Relaxed crystal structures

Ge(CO3)2 (Pa-3), relaxed in r2SCAN:
{"group": "Pa-3", "cell": {"a": 7.194}, "sites": [["Ge", "4a", 0, 0, 0], ["C", "8c", 0.3144, 0.3144, 0.3144], ["O", "24d", 0.3243, 0.4334, 0.1832]]}

Sn(CO3)2 (Pa-3), relaxed in r2SCAN:
{"group": "Pa-3", "cell": {"a": 7.539}, "sites": [["Sn", "4a", 0, 0, 0], ["C", "8c", 0.3178, 0.3178, 0.3178], ["O", "24d", 0.3207, 0.436, 0.1964]]}
